Relaxed structures: I-42d CuAlTe2(110) on C2/m As2Te3(201)

3 cells of CuAlTe2(110) on 3 of As2Te3(201), with [001] along [010]; the film is strained by +0.9% and +0.9% in the plane and −0.6% along its normal. The learned potential PET-MAD placed the film on the substrate, for up to three pairs of terminations. DFT then relaxed up to 6 Å on each side of the interface, with the rest of the substrate held and the rest of the film rigid, and the same atoms of each slab alone.

The interface (27 Al, 48 As, 27 Cu and 126 Te atoms), relaxed in r2SCAN+rVV10:
228
Lattice="-12.0649 0 0 -6.0325 -12.8839 0 0 0 56" pbc="T T F"
Te -14.069 -12.171 7.516
Te -10.047 -12.171 7.516
Te -6.025 -12.171 7.516
Te -16.081 -8.785 8.075
Te -12.059 -8.785 8.075
Te -8.037 -8.785 8.075
Te -14.081 -5.152 8.774
Te -10.06 -5.152 8.774
Te -6.038 -5.152 8.774
As -12.053 -1.547 8.819
As -8.032 -1.547 8.819
As -4.01 -1.547 8.819
As -16.088 -11.185 9.36
As -12.067 -11.185 9.36
As -8.045 -11.185 9.36
As -14.078 -8.048 9.955
As -10.057 -8.048 9.955
As -6.035 -8.048 9.955
As -12.061 -4.759 10.556
As -8.04 -4.759 10.556
As -4.018 -4.759 10.556
Te -10.043 -1.137 10.562
Te -6.021 -1.137 10.562
Te -2 -1.137 10.562
Te -14.07 -10.426 11.25
Te -10.048 -10.426 11.25
Te -6.026 -10.426 11.25
Te -12.059 -7.056 11.843
Te -8.038 -7.056 11.843
Te -4.016 -7.056 11.843
Te -10.054 -3.829 13.163
Te -6.032 -3.829 13.163
Te -2.011 -3.829 13.163
Te -12.065 -0.462 13.806
Te -8.043 -0.462 13.806
Te -4.022 -0.462 13.806
As -14.076 -6.161 14.402
As -10.054 -6.161 14.402
As -6.032 -6.161 14.402
Te -16.087 -9.829 14.547
Te -12.065 -9.829 14.547
Te -8.043 -9.829 14.547
As -12.065 -2.903 15.084
As -8.043 -2.903 15.084
As -4.022 -2.903 15.084
As -16.087 -12.614 15.656
As -12.065 -12.614 15.656
As -8.043 -12.614 15.656
Te -12.065 -5.688 16.193
Te -8.043 -5.688 16.193
Te -4.022 -5.688 16.193
As -14.076 -9.356 16.338
As -10.054 -9.356 16.338
As -6.032 -9.356 16.338
Te -10.054 -2.171 16.934
Te -6.032 -2.171 16.934
Te -2.011 -2.171 16.934
Te -14.076 -11.688 17.576
Te -10.054 -11.688 17.576
Te -6.032 -11.688 17.576
Te -12.065 -8.456 18.844
Te -8.043 -8.456 18.844
Te -4.022 -8.456 18.844
Te -14.076 -5.089 19.487
Te -10.054 -5.089 19.487
Te -6.032 -5.089 19.487
As -16.087 -10.788 20.083
As -12.065 -10.788 20.083
As -8.043 -10.788 20.083
Te -12.065 -1.572 20.228
Te -8.043 -1.572 20.228
Te -4.022 -1.572 20.228
As -14.076 -7.53 20.765
As -10.054 -7.53 20.765
As -6.032 -7.53 20.765
As -12.065 -4.357 21.336
As -8.043 -4.357 21.336
As -4.022 -4.357 21.336
Te -14.076 -10.315 21.873
Te -10.054 -10.315 21.873
Te -6.032 -10.315 21.873
As -10.054 -1.099 22.019
As -6.032 -1.099 22.019
As -2.011 -1.099 22.019
Te -12.065 -6.798 22.614
Te -8.043 -6.798 22.614
Te -4.022 -6.798 22.614
Te -10.054 -3.431 23.257
Te -6.032 -3.431 23.257
Te -2.011 -3.431 23.257
Te -12.088 -0.153 24.537
Te -8.097 -0.228 24.601
Te -3.975 -0.225 24.603
Te -8.08 -9.766 25.218
Te -16.027 -9.703 25.225
Te -12.069 -9.685 25.197
Te -5.996 -6.396 25.653
As -12.056 -2.512 25.73
Te -10.196 -6.199 25.827
As -4.029 -2.548 25.849
Te -14.046 -6.165 25.884
As -8.028 -2.584 25.886
As -15.962 -12.19 26.381
As -12.04 -12.139 26.502
As -8.085 -12.194 26.584
As -10.009 -9.035 26.928
As -14.135 -8.967 27.095
As -6.056 -8.919 27.232
As -7.979 -5.554 27.267
As -4.11 -5.637 27.459
Te -10.08 -2.118 27.57
Te -1.972 -2.124 27.571
As -12.086 -5.667 27.687
Te -6.029 -2.041 27.652
Te -14.05 -11.413 28.275
Te -10.117 -11.412 28.319
Te -6.114 -11.398 28.646
Te -7.982 -7.692 28.84
Te -4.108 -7.852 28.877
Te -11.992 -7.885 29.096
Te -2.746 -5.139 30.957
Te -8.857 -0.904 30.967
Te -2.733 -0.93 31.108
Al -7.322 -11.558 31.208
Te -8.881 -5.123 31.249
Al -13.413 -7.28 31.336
Te -14.743 -9.599 31.394
Te -8.944 -9.576 31.355
Cu -7.631 -7.391 31.55
Cu -1.572 -3.097 31.771
Cu -13.653 -11.842 31.886
Al -7.794 -2.902 32.061
Cu -4.06 -5.274 33.168
Cu -10.068 -0.946 33.239
Te -5.681 -11.768 33.304
Te -5.708 -7.3 33.251
Al -4.139 -0.899 33.33
Te -11.689 -11.624 33.394
Al -16.346 -9.532 33.422
Te -11.801 -7.403 33.427
Al -10.329 -5.236 33.415
Te -5.585 -3.133 33.374
Te -11.713 -2.986 33.374
Cu -10.284 -9.47 33.51
Cu -7.181 -11.678 35.412
Al -7.209 -7.333 35.443
Te -2.717 -5.234 35.4
Cu -7.198 -3.082 35.401
Te -8.706 -0.962 35.435
Al -13.278 -11.649 35.491
Te -14.783 -9.472 35.548
Te -8.67 -9.545 35.474
Cu -13.313 -7.35 35.504
Te -8.731 -5.169 35.519
Al -13.278 -3.052 35.486
Te -2.687 -0.867 35.526
Te -5.71 -11.629 37.549
Te -11.743 -7.334 37.549
Te -5.71 -3.04 37.549
Te -11.749 -11.681 37.626
Cu -16.293 -9.506 37.583
Al -10.247 -9.509 37.587
Te -5.717 -7.387 37.626
Cu -10.26 -5.211 37.583
Al -4.215 -5.215 37.587
Te -11.749 -3.092 37.626
Al -10.247 -0.92 37.587
Cu -4.228 -0.916 37.583
Cu -13.277 -11.652 39.703
Al -7.231 -11.657 39.702
Te -14.766 -9.533 39.663
Te -8.725 -9.482 39.74
Al -13.263 -7.362 39.702
Cu -7.245 -7.357 39.703
Te -8.734 -5.238 39.663
Te -2.693 -5.187 39.74
Cu -13.277 -3.063 39.703
Al -7.231 -3.067 39.702
Te -8.725 -0.892 39.74
Te -2.701 -0.944 39.663
Te -11.743 -11.629 41.78
Al -16.28 -9.509 41.818
Cu -10.26 -9.506 41.814
Te -5.71 -7.334 41.78
Al -10.247 -5.215 41.818
Cu -4.228 -5.211 41.814
Te -11.743 -3.04 41.78
Cu -10.26 -0.916 41.814
Al -4.215 -0.92 41.818
Te -5.717 -11.681 41.857
Te -11.749 -7.387 41.857
Te -5.717 -3.092 41.857
Al -13.251 -11.694 43.924
Te -8.748 -9.546 43.887
Al -7.219 -7.399 43.924
Te -2.715 -5.251 43.887
Al -13.251 -3.104 43.924
Te -8.748 -0.956 43.887
Cu -7.226 -11.639 43.987
Te -14.721 -9.494 43.959
Cu -13.259 -7.345 43.987
Te -8.689 -5.199 43.959
Cu -7.226 -3.05 43.987
Te -2.656 -0.904 43.959
Te -11.705 -11.715 46.036
Te -5.628 -11.52 46.013
Al -10.305 -9.477 46.03
Te -5.672 -7.421 46.036
Te -11.66 -7.225 46.013
Al -4.272 -5.182 46.03
Te -11.705 -3.126 46.036
Te -5.628 -2.93 46.013
Al -10.305 -0.887 46.03
Cu -15.973 -9.367 46.224
Cu -9.941 -5.073 46.224
Cu -3.908 -0.778 46.224
Al -7.797 -11.852 47.409
Al -13.829 -7.557 47.409
Al -7.797 -3.262 47.409
Cu -13.767 -11.637 47.498
Cu -7.734 -7.343 47.498
Cu -1.702 -3.048 47.498
Te -8.837 -9.577 48.175
Te -2.804 -5.282 48.175
Te -8.837 -0.988 48.175
Te -14.832 -9.591 48.498
Te -8.799 -5.296 48.498
Te -2.767 -1.002 48.498

The strained slab of I-42d CuAlTe2(110) alone (27 Al, 27 Cu and 54 Te atoms), relaxed in r2SCAN+rVV10:
108
Lattice="-12.0649 0 0 -6.0325 -12.8839 0 0 0 30.72" pbc="T T F"
Te -8.819 -9.404 6.568
Te -2.787 -5.11 6.569
Te -8.82 -0.816 6.568
Te -14.881 -9.443 6.874
Te -8.848 -5.148 6.873
Te -2.816 -0.853 6.873
Cu -13.765 -11.658 7.529
Cu -7.733 -7.362 7.529
Cu -1.701 -3.068 7.529
Al -7.835 -11.45 7.668
Al -13.867 -7.156 7.667
Al -7.834 -2.861 7.667
Cu -9.976 -9.655 8.831
Cu -3.946 -5.359 8.831
Cu -9.978 -1.064 8.831
Te -5.654 -11.799 9.044
Te -11.728 -11.604 9.011
Al -16.349 -9.549 9.023
Te -11.686 -7.505 9.044
Te -5.696 -7.31 9.011
Al -10.316 -5.254 9.023
Te -5.654 -3.21 9.044
Te -11.728 -3.015 9.011
Al -4.284 -0.96 9.023
Cu -7.236 -11.681 11.083
Al -13.28 -11.624 11.135
Te -8.716 -9.538 11.094
Cu -13.268 -7.386 11.083
Al -7.247 -7.329 11.135
Te -2.683 -5.244 11.094
Cu -7.236 -3.091 11.083
Al -13.28 -3.035 11.135
Te -8.716 -0.949 11.094
Te -14.807 -9.468 11.179
Te -8.774 -5.173 11.179
Te -2.742 -0.879 11.179
Te -5.735 -11.635 13.209
Cu -16.318 -9.511 13.243
Al -10.272 -9.515 13.247
Te -11.768 -7.34 13.209
Cu -10.285 -5.217 13.243
Al -4.24 -5.22 13.247
Te -5.735 -3.045 13.209
Al -10.272 -0.925 13.247
Cu -4.253 -0.922 13.243
Te -11.774 -11.687 13.286
Te -5.742 -7.392 13.286
Te -11.774 -3.097 13.286
Te -14.791 -9.538 15.323
Te -8.759 -5.244 15.323
Te -2.726 -0.949 15.323
Cu -13.302 -11.658 15.363
Al -7.256 -11.662 15.362
Te -8.75 -9.487 15.4
Al -13.288 -7.367 15.362
Cu -7.27 -7.363 15.363
Te -2.718 -5.192 15.4
Cu -13.302 -3.068 15.363
Al -7.256 -3.073 15.362
Te -8.75 -0.898 15.4
Te -11.768 -11.635 17.44
Te -5.735 -7.34 17.44
Te -11.768 -3.045 17.44
Te -5.742 -11.687 17.517
Al -16.305 -9.515 17.478
Cu -10.285 -9.511 17.474
Te -11.774 -7.392 17.517
Al -10.272 -5.22 17.478
Cu -4.253 -5.217 17.474
Te -5.742 -3.097 17.517
Cu -10.285 -0.922 17.474
Al -4.24 -0.925 17.478
Te -8.773 -9.551 19.547
Te -2.74 -5.256 19.547
Te -8.773 -0.962 19.547
Al -13.276 -11.699 19.584
Cu -7.251 -11.645 19.647
Te -14.746 -9.499 19.619
Cu -13.284 -7.35 19.647
Al -7.244 -7.404 19.584
Te -8.714 -5.205 19.619
Al -13.276 -3.11 19.584
Cu -7.251 -3.056 19.647
Te -2.681 -0.91 19.619
Te -11.73 -11.721 21.697
Te -5.653 -11.525 21.673
Al -10.33 -9.482 21.69
Te -5.697 -7.426 21.697
Te -11.685 -7.23 21.673
Al -4.297 -5.188 21.69
Te -11.73 -3.131 21.697
Te -5.653 -2.936 21.673
Al -10.33 -0.893 21.69
Cu -15.998 -9.373 21.884
Cu -9.966 -5.078 21.884
Cu -3.933 -0.784 21.884
Al -7.822 -11.857 23.069
Al -13.854 -7.562 23.069
Al -7.822 -3.268 23.069
Cu -13.792 -11.643 23.158
Cu -7.759 -7.348 23.158
Cu -1.727 -3.053 23.158
Te -8.862 -9.583 23.835
Te -2.829 -5.288 23.835
Te -8.862 -0.993 23.835
Te -14.857 -9.596 24.158
Te -8.824 -5.302 24.158
Te -2.792 -1.007 24.158
